Relaxed surfaces of CsTi2Al2F15 (R-3c)

Miller indices refer to the conventional cell with roughly a = 5.0 Å, c = 75.5 Å. A slab's termination, or an adsorbate's site, needn't be the most stable one. Unless it was free, the lattice is the bulk crystal's, which may come from another functional.

A (0001) slab (8 Al, 4 Cs, 60 F and 8 Ti atoms), relaxed in r2SCAN:
80
Lattice="5.0989 0 0 0 8.8315 0 0 0 41.9146" pbc="T T F"
Cs 0.227 0.431 8.81
F 3.942 2.587 10.074
F 2.871 8.729 10.242
F 3.313 6.186 10.463
F 0.867 7.154 10.495
F 0.459 4.583 10.59
F 1.272 2.116 10.827
Ti 5.015 3.136 11.418
Ti 2.406 7.377 11.388
F 3.485 3.946 12.352
F 4.576 1.537 12.567
F 3.89 7.926 12.563
F 1.296 8.54 12.579
F 2.031 6.007 12.719
F 0.995 3.688 12.978
Al 4.971 0.129 13.616
Al 2.417 4.531 13.694
F 3.851 5.387 14.393
F 0.998 1.139 14.613
F 2.791 3.039 14.627
F 3.545 0.562 14.658
F 0.203 7.503 14.653
F 1.313 5.179 14.973
Al 2.422 1.588 15.642
Al 4.968 6.034 15.663
F 3.577 6.909 16.418
F 1.331 2.636 16.63
F 4.579 4.568 16.646
F 2.03 0.193 16.716
F 3.824 2.016 16.712
F 0.95 6.645 16.979
Ti 4.987 3.089 17.896
Ti 2.453 7.518 17.927
F 3.734 8.542 18.616
F 0.935 4.244 18.765
F 2.979 6.055 18.805
F 0.413 1.706 18.898
F 3.566 3.403 18.938
F 1.297 7.973 19.23
Cs 2.549 1.472 20.957
Cs 0 5.888 20.957
F 3.802 3.803 22.685
F 4.686 1.238 23.017
F 1.533 8.372 22.976
F 2.12 5.72 23.11
F 4.164 7.531 23.149
F 1.365 3.233 23.299
Ti 2.645 4.257 23.988
Ti 0.112 8.686 24.019
F 4.148 5.131 24.935
F 1.275 0.928 25.203
F 3.069 2.75 25.198
F 3.767 0.308 25.285
F 0.52 7.207 25.269
F 1.522 4.866 25.497
Al 2.677 1.355 26.273
Al 0.131 5.741 26.252
F 3.786 6.596 26.942
F 4.101 1.804 27.302
F 1.554 2.382 27.257
F 4.896 4.273 27.262
F 2.308 8.737 27.287
F 1.248 6.388 27.522
Al 2.682 7.245 28.221
Al 0.128 2.814 28.299
F 4.104 8.087 28.936
F 3.068 5.768 29.195
F 0.523 1.407 29.348
F 3.803 3.235 29.336
F 1.208 3.85 29.351
F 1.613 7.83 29.563
Ti 2.692 4.398 30.527
Ti 0.083 8.639 30.496
F 3.827 0.828 31.087
F 4.639 7.192 31.324
F 4.232 4.621 31.42
F 1.786 5.589 31.452
F 2.228 3.046 31.673
F 1.156 0.356 31.841
Cs 4.872 2.513 33.104

A (0001) slab (16 Al, 8 Cs, 120 F and 16 Ti atoms), relaxed in r2SCAN:
160
Lattice="5.0989 0 0 0 8.8315 0 0 0 67.4492" pbc="T T F"
Cs 0.233 0.4 8.829
F 3.949 2.556 10.089
F 2.874 8.705 10.261
F 3.314 6.163 10.479
F 0.869 7.132 10.524
F 0.458 4.558 10.61
F 1.278 2.092 10.844
Ti 5.019 3.107 11.435
Ti 2.413 7.354 11.41
F 3.48 3.906 12.363
F 4.587 1.511 12.588
F 3.902 7.9 12.578
F 1.309 8.518 12.607
F 2.041 5.98 12.738
F 0.993 3.665 12.998
Al 4.978 0.103 13.639
Al 2.422 4.499 13.708
F 3.87 5.344 14.393
F 0.996 1.113 14.65
F 2.787 3.009 14.65
F 3.542 0.53 14.67
F 0.206 7.472 14.668
F 1.33 5.156 14.992
Al 2.43 1.559 15.668
Al 4.973 5.998 15.67
F 3.562 6.857 16.404
F 2.046 0.162 16.744
F 3.851 1.974 16.718
F 1.353 2.604 16.681
F 4.592 4.529 16.65
F 0.934 6.623 16.996
Ti 4.985 3.063 17.922
Ti 2.462 7.466 17.927
F 3.789 8.442 18.603
F 0.876 4.243 18.82
F 2.957 5.982 18.781
F 3.52 3.352 18.908
F 0.401 1.694 18.954
F 1.344 7.95 19.254
Cs 2.655 1.378 20.929
Cs 5.005 5.955 20.985
F 2.073 5.795 23.036
F 1.424 8.515 23.041
F 4.62 1.457 23.126
F 1.619 3.236 23.058
F 4.061 4.129 23.109
F 4.044 7.758 23.091
Ti 2.559 4.395 24.042
Ti 5.09 0.009 24.06
F 3.632 0.449 25.316
F 1.144 1.035 25.29
F 2.894 2.908 25.302
F 1.074 4.863 25.267
F 3.67 5.46 25.292
F 0.338 7.318 25.272
Al 2.551 1.469 26.342
Al 0 5.879 26.319
F 1.43 2.473 27.344
F 4.794 4.41 27.337
F 1.433 6.349 27.326
F 3.984 6.89 27.335
F 2.233 8.829 27.349
F 3.979 1.935 27.352
Al 2.551 7.351 28.345
Al 0.002 2.942 28.356
F 0.343 1.499 29.394
F 3.683 3.367 29.394
F 1.078 3.956 29.396
F 2.891 5.91 29.383
F 1.132 7.772 29.389
F 3.628 8.365 29.389
Ti 2.553 4.415 30.632
Ti 0.001 8.822 30.627
F 1.471 0.295 31.6
F 4.104 1.111 31.603
F 2.079 2.995 31.611
F 4.024 4.716 31.602
F 1.562 5.542 31.604
F 4.627 7.402 31.604
Cs 5.093 2.937 33.722
Cs 2.555 7.367 33.727
F 3.544 0.361 35.847
F 1.079 1.177 35.85
F 3.021 2.902 35.845
F 0.987 4.761 35.845
F 3.624 5.587 35.847
F 0.47 7.308 35.839
Ti 2.548 1.481 36.822
Ti 5.095 5.888 36.817
F 4.02 1.939 38.06
F 1.417 2.531 38.06
F 4.757 4.393 38.066
F 1.471 6.347 38.053
F 3.965 6.936 38.055
F 2.206 8.804 38.055
Al 5.098 2.953 39.104
Al 2.548 7.362 39.094
F 0.317 1.475 40.101
F 3.665 3.414 40.115
F 1.116 3.954 40.123
F 2.854 5.893 40.113
F 1.12 7.83 40.105
F 3.669 8.369 40.097
Al 5.097 0.003 41.108
Al 2.549 4.424 41.131
F 4.016 1.023 42.133
F 4.754 7.396 42.147
F 1.405 0.437 42.16
F 2.212 2.986 42.177
F 3.979 4.844 42.158
F 1.476 5.44 42.182
Ti 2.559 1.462 43.39
Ti 5.089 5.909 43.408
F 3.028 0.015 44.323
F 3.588 6.174 44.341
F 1.126 1.789 44.408
F 3.604 2.546 44.358
F 0.477 4.508 44.413
F 0.931 7.067 44.391
Cs 4.994 0.094 46.52
Cs 2.643 4.348 46.464
F 1.205 2.353 48.195
F 4.128 6.951 48.541
F 2.149 8.61 48.495
F 1.674 6.061 48.63
F 4.692 4.321 48.668
F 3.859 1.861 48.846
Ti 0.087 2.838 49.523
Ti 2.664 7.241 49.527
F 1.615 3.68 50.454
F 0.504 1.31 50.705
F 3.797 8.33 50.732
F 3.057 5.775 50.799
F 1.196 7.699 50.768
F 4.087 3.446 51.045
Al 2.676 4.306 51.78
Al 0.119 8.745 51.781
F 1.219 5.147 52.457
F 1.554 0.359 52.799
F 4.107 0.942 52.779
F 2.344 2.831 52.781
F 4.862 7.295 52.8
F 3.778 4.959 53.057
Al 0.127 5.804 53.741
Al 2.671 1.369 53.81
F 1.557 6.638 54.451
F 0.509 4.323 54.711
F 1.24 1.785 54.842
F 3.746 2.403 54.871
F 3.062 8.792 54.861
F 4.168 6.397 55.086
Ti 0.136 2.95 56.04
Ti 2.63 7.196 56.014
F 1.271 8.211 56.605
F 2.091 5.745 56.839
F 1.681 3.172 56.925
F 4.334 4.141 56.971
F 4.774 1.599 57.189
F 3.699 7.747 57.361
Cs 2.316 1.072 58.62

A (10-14) slab (20 Al, 10 Cs, 150 F and 20 Ti atoms), relaxed in r2SCAN:
200
Lattice="5.0989 0 0 0 26.2046 0 0 0 37.6935" pbc="T T F"
F 3.197 4.573 7.529
F 1.902 17.676 7.529
F 4.248 7.83 7.635
F 0.851 20.933 7.635
F 1.675 7.108 8.225
F 3.424 20.21 8.225
Ti 0.187 7.576 9.018
Ti 4.912 20.678 9.018
Al 3.356 4.479 9.159
F 0.48 9.391 9.195
Al 1.742 17.581 9.159
F 4.619 22.494 9.195
F 4.763 5.69 9.252
F 0.335 18.793 9.252
F 1.873 3.449 9.434
F 3.225 16.551 9.434
F 0.919 0.981 9.689
F 4.18 14.083 9.689
F 4.384 3.211 9.792
Cs 3.063 10.896 9.834
F 0.715 16.313 9.792
Cs 2.036 23.999 9.834
F 3.726 7.803 10.3
F 1.373 20.905 10.3
F 2.643 5.458 10.451
F 2.456 18.56 10.451
Ti 0.852 2.408 10.772
F 1.236 7.517 10.768
Ti 4.247 15.511 10.772
F 3.862 20.62 10.768
Al 2.733 6.896 11.525
Al 2.366 19.998 11.525
F 2.384 2.166 11.59
F 2.714 15.269 11.59
F 4.953 1.491 11.949
F 0.146 14.593 11.949
F 0.504 4.029 11.964
F 4.594 17.131 11.964
F 4.239 6.182 12.228
F 0.86 19.284 12.228
F 1.627 10.531 12.502
F 3.472 23.633 12.502
F 2.922 8.31 12.599
F 2.176 21.412 12.599
F 1.7 6.105 12.779
F 3.399 19.208 12.779
F 4.112 10.625 13.156
F 0.987 23.727 13.156
Al 0.213 5.218 13.303
Al 4.886 18.321 13.303
Ti 2.643 9.823 13.809
Ti 2.456 22.926 13.809
F 3.864 4.296 13.895
F 1.235 17.399 13.895
F 2.418 1.907 14.224
F 2.681 15.009 14.224
F 1.248 4.282 14.449
F 3.851 17.384 14.449
Cs 5.063 0.05 14.463
F 1.186 8.727 14.542
Cs 0.036 13.152 14.463
F 3.913 21.83 14.542
F 5.018 6.493 14.603
F 0.081 19.595 14.603
F 3.805 8.786 15.044
F 2.264 11.13 14.959
F 1.294 21.889 15.044
F 2.835 24.232 14.959
Ti 2.78 3.335 15.258
Ti 2.319 16.437 15.258
Al 0.126 7.875 15.747
Al 4.973 20.977 15.747
F 4.304 2.605 15.821
F 0.795 15.707 15.821
F 3.002 4.948 16.382
F 1.581 7.056 16.446
F 2.097 18.05 16.382
F 3.518 20.159 16.446
F 1.802 2.683 16.603
F 3.297 15.785 16.603
F 4.284 11.479 16.796
F 0.815 24.581 16.796
F 0.421 9.217 16.927
F 4.678 22.32 16.927
F 4.114 7.121 16.951
F 0.985 20.223 16.951
Al 2.682 6.235 17.618
F 1.659 11.556 17.615
Al 2.417 19.338 17.618
F 3.44 24.658 17.615
Ti 0.143 10.763 18.126
Ti 4.956 23.865 18.126
F 1.254 5.326 18.256
F 3.845 18.428 18.256
F 4.807 2.996 18.449
F 0.292 16.098 18.449
Cs 2.549 0.992 18.847
F 3.756 5.387 18.805
F 2.411 7.543 18.847
Cs 2.549 14.094 18.847
F 1.342 18.49 18.805
F 2.688 20.646 18.847
F 3.756 9.699 18.889
F 1.342 22.802 18.889
F 4.807 12.091 19.244
F 0.292 25.193 19.244
F 1.254 9.761 19.438
F 3.845 22.863 19.438
Ti 0.143 4.324 19.568
Ti 4.956 17.426 19.568
F 1.659 3.531 20.078
Al 2.682 8.851 20.075
F 3.44 16.633 20.078
Al 2.417 21.954 20.075
F 4.114 7.966 20.743
F 0.985 21.068 20.743
F 0.421 5.869 20.767
F 4.678 18.971 20.767
F 4.284 3.607 20.898
F 0.815 16.71 20.898
F 1.802 12.404 21.091
F 3.297 25.506 21.091
F 1.581 8.03 21.247
F 3.518 21.132 21.247
F 3.002 10.139 21.312
F 2.097 23.241 21.312
Al 0.126 7.212 21.946
F 4.304 12.482 21.872
Al 4.973 20.314 21.946
F 0.795 25.584 21.872
Ti 2.78 11.752 22.436
Ti 2.319 24.854 22.436
F 3.805 6.3 22.649
F 1.294 19.402 22.649
F 2.264 3.956 22.734
F 2.835 17.059 22.734
F 5.018 8.594 23.091
F 0.081 21.696 23.091
Cs 0.036 1.934 23.231
F 1.186 6.359 23.151
F 1.248 10.805 23.244
Cs 5.063 15.037 23.231
F 3.913 19.462 23.151
F 3.851 23.907 23.244
F 2.681 0.077 23.47
F 2.418 13.18 23.47
F 3.864 10.79 23.799
F 1.235 23.893 23.799
Ti 2.643 5.263 23.884
Ti 2.456 18.366 23.884
Al 0.213 9.868 24.39
Al 4.886 22.97 24.39
F 4.112 4.461 24.538
F 0.987 17.564 24.538
F 1.7 8.981 24.915
F 3.399 22.084 24.915
F 2.922 6.776 25.095
F 2.176 19.879 25.095
F 1.627 4.556 25.192
F 3.472 17.658 25.192
F 4.239 8.905 25.465
F 0.86 22.007 25.465
F 0.146 0.493 25.745
F 0.504 11.058 25.73
F 4.953 13.596 25.745
F 4.594 24.16 25.73
F 2.384 12.92 26.104
F 2.714 26.023 26.104
Al 2.733 8.19 26.168
Al 2.366 21.293 26.168
F 1.236 7.569 26.925
Ti 0.852 12.678 26.921
F 3.862 20.672 26.925
Ti 4.247 25.781 26.921
F 2.643 9.629 27.243
F 2.456 22.731 27.243
F 3.726 7.284 27.393
F 1.373 20.386 27.393
Cs 3.063 4.19 27.86
F 4.384 11.876 27.901
Cs 2.036 17.292 27.86
F 0.715 24.978 27.901
F 4.18 1.003 28.005
F 0.919 14.106 28.005
F 1.873 11.638 28.259
F 3.225 24.74 28.259
F 4.763 9.396 28.442
F 0.335 22.498 28.442
F 0.48 5.695 28.498
Al 3.356 10.607 28.535
F 4.619 18.798 28.498
Al 1.742 23.71 28.535
Ti 0.187 7.511 28.675
Ti 4.912 20.613 28.675
F 1.675 7.979 29.468
F 3.424 21.081 29.468
F 4.248 7.256 30.059
F 0.851 20.358 30.059
F 3.197 10.513 30.165
F 1.902 23.616 30.165

A (11-20) slab (16 Al, 8 Cs, 120 F and 16 Ti atoms), relaxed in r2SCAN with the first 60 atoms held:
160
Lattice="8.8315 0 0 2.9438 25.5346 0 0 0 26.9664" pbc="T T F"
F 8.782 2.12 11.734
F 5.937 10.647 11.734
F 2.944 6.384 11.897
F 2.912 17.1 11.867
F 5.919 21.202 11.867
Cs 4.416 0 12.208
Ti 7.36 3.095 12.208
Al 4.416 5.374 12.208
Al 1.472 7.394 12.208
Ti 7.36 9.673 12.208
Cs 1.472 12.767 12.208
Ti 4.416 15.862 12.208
Al 10.303 18.141 12.208
Al 7.36 20.161 12.208
Ti 4.416 22.44 12.208
F 5.856 4.333 12.55
F 8.863 8.434 12.55
F 8.832 19.151 12.52
F 5.838 14.888 12.683
F 2.993 23.414 12.683
F 3.294 14.888 13.203
F 5.538 23.414 13.203
F 3.4 4.333 13.285
F 8.407 4.333 13.34
F 2.488 8.434 13.285
F 6.312 8.434 13.34
F 8.531 14.888 13.289
F 2.478 19.151 13.327
F 6.353 19.151 13.327
F 9.132 23.414 13.289
F 1.006 6.384 13.639
F 4.882 6.384 13.639
F 9.879 17.1 13.627
F 7.784 21.202 13.627
F 7.059 2.12 13.678
F 7.66 10.647 13.678
F 4.872 17.1 13.681
F 3.96 21.202 13.681
F 1.822 2.12 13.763
F 4.066 10.647 13.763
F 4.366 2.12 14.284
F 1.521 10.647 14.284
F 7.36 6.384 14.446
F 7.328 17.1 14.417
F 10.335 21.202 14.417
Cs 0 0 14.758
Ti 2.944 3.095 14.758
Al 8.832 5.374 14.758
Al 5.888 7.394 14.758
Ti 2.944 9.673 14.758
Cs 5.888 12.767 14.758
Ti 8.832 15.862 14.758
Al 5.888 18.141 14.758
Al 2.944 20.161 14.758
Ti 8.832 22.44 14.758
F 1.44 4.333 15.099
F 4.447 8.434 15.099
F 4.416 19.151 15.07
F 10.254 14.888 15.232
F 7.409 23.414 15.232
F 8.402 21.214 7.118
F 3.809 9.371 7.622
F 8.67 15.562 7.747
Cs 4.378 23.647 7.821
F 3.717 3.904 8.205
F 9.181 5.266 8.225
F 5.3 17.676 8.213
F 1.642 7.947 8.31
F 6.295 8.483 8.392
F 3.462 21.101 8.397
F 1.515 2.475 8.578
Cs 5.982 11.25 8.655
F 10.502 17.214 8.739
F 7.07 19.641 8.809
Ti 8.229 21.276 8.864
F 6.707 22.235 8.925
F 4.173 7.055 8.962
F 10.023 20.312 9.037
Ti 2.997 8.76 9.084
F 9.205 22.748 9.151
Ti 9.115 16.296 9.282
F 7.097 6.307 9.386
F 7.46 17.126 9.419
Ti 2.718 3.365 9.521
F 2.528 10.447 9.491
Al 5.945 18.288 9.62
Al 5.762 7.559 9.724
Al 2.878 20.217 9.714
Al 8.612 5.461 9.757
F 4.419 19.324 9.929
F 9.467 14.747 10.082
F 3.321 1.867 10.279
F 1.39 4.41 10.317
F 4.577 8.914 10.275
F 7.729 4.252 10.638
F 4.807 23.411 10.742
F 3.93 4.323 10.814
F 1.997 8.347 10.804
F 6.963 8.381 10.824
F 3.996 14.838 10.798
F 5.327 17.04 10.877
F 10.893 19.147 10.862
F 8.223 21.035 10.909
F 9.188 6.483 11.047
F 6.791 18.958 11.034
F 3.203 21.383 11.009
F 5.352 6.457 11.132
F 8.441 10.618 11.116
F 9.338 17.134 11.089
F 6.214 2.156 11.205
F 10.839 19.077 15.834
F 9.977 23.378 15.761
F 9.4 6.577 15.933
F 6.853 8.4 15.878
F 7.75 14.917 15.851
F 7.003 19.051 15.92
F 4.156 4.152 15.957
F 7.968 4.5 16.057
F 5.298 6.387 16.104
F 2.032 8.495 16.089
F 9.227 17.154 16.142
F 2.552 2.124 16.224
F 3.363 10.696 16.169
F 5.363 17.188 16.163
F 3.43 21.212 16.153
F 8.462 21.283 16.328
F 5.97 21.125 16.649
F 2.781 16.619 16.691
F 4.039 23.667 16.688
F 6.724 10.788 16.883
F 2.94 6.21 17.038
Al 10.429 17.976 17.243
Al 7.579 20.074 17.209
Al 4.482 5.318 17.252
Al 1.415 7.247 17.347
Ti 4.642 22.169 17.446
F 8.732 8.409 17.547
F 4.831 15.086 17.472
F 9.095 19.229 17.581
Ti 7.077 9.24 17.684
F 6.986 2.786 17.815
F 6.168 5.223 17.929
Ti 4.362 16.772 17.881
F 0.653 3.3 18.041
F 3.187 18.478 18.005
Ti 7.962 4.259 18.103
F 9.121 5.894 18.158
F 5.69 8.322 18.228
Cs 10.201 14.286 18.312
F 5.844 23.058 18.39
F 3.898 4.433 18.569
F 9.895 17.053 18.575
F 5.716 17.583 18.658
F 7.008 20.267 18.741
F 2.06 7.858 18.754
F 3.642 21.63 18.761
Cs 2.981 1.888 19.146
F 7.522 9.975 19.218
F 3.548 16.159 19.342
F 7.789 4.321 19.848

A (11-20) slab (16 Al, 8 Cs, 120 F and 16 Ti atoms), relaxed in r2SCAN with the first 60 atoms held:
160
Lattice="8.8315 0 0 2.9438 25.5346 0 0 0 26.9735" pbc="T T F"
F 4.366 2.12 11.738
F 1.521 10.647 11.738
F 7.36 6.384 11.9
F 7.328 17.1 11.871
F 10.335 21.202 11.871
Cs 0 0 12.212
Ti 2.944 3.095 12.212
Al 8.832 5.374 12.212
Al 5.888 7.394 12.212
Ti 2.944 9.673 12.212
Cs 5.888 12.767 12.212
Ti 8.832 15.862 12.212
Al 5.888 18.141 12.212
Al 2.944 20.161 12.212
Ti 8.832 22.44 12.212
F 4.416 19.151 12.524
F 1.44 4.333 12.553
F 4.447 8.434 12.553
F 10.254 14.888 12.686
F 7.409 23.414 12.686
F 7.71 14.888 13.207
F 9.953 23.414 13.207
F 3.991 4.333 13.343
F 7.816 4.333 13.289
F 1.897 8.434 13.343
F 6.903 8.434 13.289
F 4.115 14.888 13.292
F 6.894 19.151 13.331
F 10.769 19.151 13.331
F 4.717 23.414 13.292
F 5.422 6.384 13.643
F 9.297 6.384 13.643
F 5.463 17.1 13.63
F 3.369 21.202 13.63
F 2.643 2.12 13.681
F 3.245 10.647 13.681
F 9.288 17.1 13.685
F 8.375 21.202 13.685
F 6.238 2.12 13.766
F 8.481 10.647 13.766
F 8.782 2.12 14.287
F 5.937 10.647 14.287
F 2.944 6.384 14.449
F 2.912 17.1 14.42
F 5.919 21.202 14.42
Cs 4.416 0 14.761
Ti 7.36 3.095 14.761
Al 4.416 5.374 14.761
Al 1.472 7.394 14.761
Ti 7.36 9.673 14.761
Cs 1.472 12.767 14.761
Ti 4.416 15.862 14.761
Al 10.303 18.141 14.761
Al 7.36 20.161 14.761
Ti 4.416 22.44 14.761
F 5.856 4.333 15.103
F 8.863 8.434 15.103
F 8.832 19.151 15.073
F 5.838 14.888 15.236
F 2.993 23.414 15.236
F 4.045 15.381 7.841
F 4.787 22.921 7.841
Cs 10.007 14.621 8.146
Cs 7.656 23.681 8.146
F 8.107 3.985 8.19
F 6.613 8.782 8.19
F 5.097 5.39 8.33
F 9.622 7.377 8.33
F 9.509 17.437 8.432
F 8.154 20.864 8.432
F 5.884 2.55 8.577
F 8.835 10.218 8.577
F 5.651 17.328 8.712
F 3.18 20.974 8.712
F 3.024 17.507 9.196
F 5.807 20.795 9.196
F 2.944 6.384 9.361
Ti 4.544 16.102 9.422
Ti 4.288 22.2 9.422
Ti 7.148 3.362 9.499
Ti 7.571 9.405 9.499
Al 4.372 5.378 9.814
Al 1.516 7.39 9.814
Al 10.299 18.117 9.762
Al 7.364 20.185 9.762
F 5.764 14.863 9.872
F 3.067 23.439 9.872
F 8.832 19.151 10.084
F 7.821 1.87 10.154
F 6.898 10.898 10.154
F 3.174 15.201 10.283
F 5.658 23.101 10.283
F 5.801 4.319 10.446
F 8.918 8.448 10.446
F 3.305 4.269 10.595
F 2.582 8.499 10.595
F 8.502 14.931 10.719
F 9.161 23.371 10.719
F 8.33 4.355 10.795
F 6.389 8.413 10.795
F 6.414 19.106 10.803
F 2.417 19.196 10.803
F 1.056 6.296 11.084
F 4.832 6.472 11.084
F 9.944 17.038 11.096
F 7.719 21.264 11.096
F 1.8 2.194 11.177
F 4.088 10.573 11.177
F 4.881 17.08 11.183
F 3.95 21.222 11.183
F 3.409 4.313 15.79
F 2.478 8.455 15.79
F 3.272 14.962 15.796
F 5.56 23.34 15.796
F 8.472 4.271 15.878
F 6.248 8.497 15.878
F 2.528 19.063 15.889
F 6.304 19.239 15.889
F 4.943 6.339 16.17
F 0.945 6.429 16.17
F 9.802 17.122 16.179
F 7.861 21.18 16.179
F 7.03 2.164 16.254
F 7.689 10.604 16.254
F 4.777 17.036 16.379
F 4.054 21.266 16.379
F 7.273 17.087 16.527
F 10.39 21.215 16.527
F 1.702 2.433 16.69
F 4.186 10.334 16.69
F 9.293 14.637 16.819
F 8.37 23.665 16.819
F 7.36 6.384 16.89
F 4.293 2.096 17.101
F 1.595 10.672 17.101
Al 8.828 5.349 17.211
Al 5.892 7.418 17.211
Al 5.844 18.145 17.159
Al 2.988 20.157 17.159
Ti 8.62 16.129 17.475
Ti 9.043 22.173 17.475
Ti 3.072 3.334 17.551
Ti 2.816 9.433 17.551
F 4.416 19.151 17.612
F 1.553 4.74 17.778
F 4.335 8.028 17.778
F 4.179 4.56 18.262
F 1.708 8.207 18.262
F 7.356 15.317 18.397
F 10.307 22.985 18.397
F 8.037 4.67 18.542
F 6.683 8.097 18.542
F 6.569 18.157 18.643
F 11.094 20.144 18.643
Cs 8.535 1.854 18.828
Cs 6.184 10.913 18.828
F 9.578 16.752 18.783
F 8.085 21.55 18.783
F 2.573 2.614 19.132
F 3.315 10.154 19.132

A (01-18) slab (12 Al, 6 Cs, 90 F and 12 Ti atoms), relaxed in r2SCAN with the first 40 atoms held:
120
Lattice="5.0989 0 0 0 28.119 0 0 0 27.9033" pbc="T T F"
F 4.787 1.482 12.2
Cs 2.549 8.512 12.2
F 0.312 15.542 12.2
Cs 2.549 22.571 12.2
F 2.208 13.05 12.706
F 2.891 27.109 12.706
F 1.554 5.823 12.966
F 3.544 19.883 12.966
F 0.474 10.417 13.133
F 4.625 24.476 13.133
F 1.077 3.153 13.473
F 4.022 17.213 13.473
Ti 2.549 4.469 13.577
Ti 2.549 18.528 13.577
F 4.018 5.48 13.712
F 1.08 19.539 13.712
F 1.431 0.671 13.96
Al 0 1.783 13.959
F 3.681 2.906 14.01
F 3.668 14.73 13.96
Al 0 15.842 13.959
F 1.418 16.965 14.01
F 3.968 12.269 14.4
F 1.131 26.328 14.4
F 3.98 0.444 14.45
Al 2.549 13.392 14.45
F 1.119 14.504 14.45
Al 2.549 27.451 14.45
F 3.63 9.695 14.698
F 1.469 23.755 14.698
Ti 0 10.706 14.832
Ti 0 24.765 14.832
F 1.473 12.021 14.937
F 3.626 26.081 14.937
F 2.075 4.758 15.277
F 3.023 18.817 15.277
F 0.995 9.351 15.443
F 4.104 23.411 15.443
F 0.341 2.125 15.703
F 4.758 16.184 15.703
F 4.912 6.423 7.719
Cs 0.455 12.588 7.665
F 0.187 20.482 7.719
Cs 4.644 26.647 7.665
F 2.236 3.509 8.346
F 2.863 17.568 8.346
F 0.391 0.8 8.792
F 4.708 14.859 8.792
F 3.022 12.381 9.067
F 2.077 26.441 9.067
F 1.75 7.127 9.333
F 3.349 21.187 9.333
Ti 0.215 6.196 9.404
Ti 4.884 20.256 9.404
F 3.763 5.081 9.687
F 1.336 19.14 9.687
F 4.076 2.562 9.999
Al 2.625 3.602 9.976
F 1.023 16.621 9.999
Al 2.473 17.661 9.976
F 1.164 4.814 10.224
F 3.935 18.874 10.224
F 3.667 0.074 10.408
Al 0.07 1.211 10.432
F 1.432 14.133 10.408
Al 5.029 15.27 10.432
F 4.618 7.423 10.5
F 0.481 21.483 10.5
F 1.516 2.288 10.571
F 1.078 11.597 10.554
F 3.583 16.347 10.571
F 4.021 25.657 10.554
Ti 2.551 12.588 10.836
Ti 2.548 26.648 10.836
F 4.036 13.822 11.007
F 1.063 27.881 11.007
F 3.497 11.191 11.415
F 1.602 25.25 11.415
F 2.945 3.976 11.74
F 2.153 18.036 11.74
F 2.897 13.722 16.188
F 2.202 27.782 16.188
Cs 4.847 6.241 16.48
Cs 0.252 20.3 16.48
F 4.657 11.003 16.782
F 0.442 25.062 16.782
F 3.755 3.543 17.094
F 1.344 17.602 17.094
F 4.093 0.864 17.42
F 1.006 14.924 17.42
Ti 0.03 2.553 17.667
F 1.088 4 17.735
F 1.437 12.415 17.661
Ti 5.069 16.613 17.667
F 4.011 18.059 17.735
F 3.662 26.475 17.661
F 3.449 8.571 17.92
F 1.65 22.63 17.92
F 1.639 1.427 17.953
Al 2.445 14.029 17.958
F 3.46 15.487 17.953
Al 2.654 28.088 17.958
Al 5.071 11.721 18.305
F 4.085 13.103 18.342
Al 0.027 25.781 18.305
F 1.014 27.162 18.342
F 1.114 8.175 18.859
F 3.985 22.234 18.859
F 3.725 10.796 19.143
F 1.374 24.855 19.143
Ti 2.459 9.28 19.195
Ti 2.64 23.34 19.195
F 1.08 10.658 19.265
F 4.019 24.718 19.265
F 4.702 2.506 19.363
F 0.397 16.566 19.363
F 1.997 13.856 19.574
F 3.101 27.916 19.574
F 2.978 8.719 20.741
F 2.12 22.778 20.741
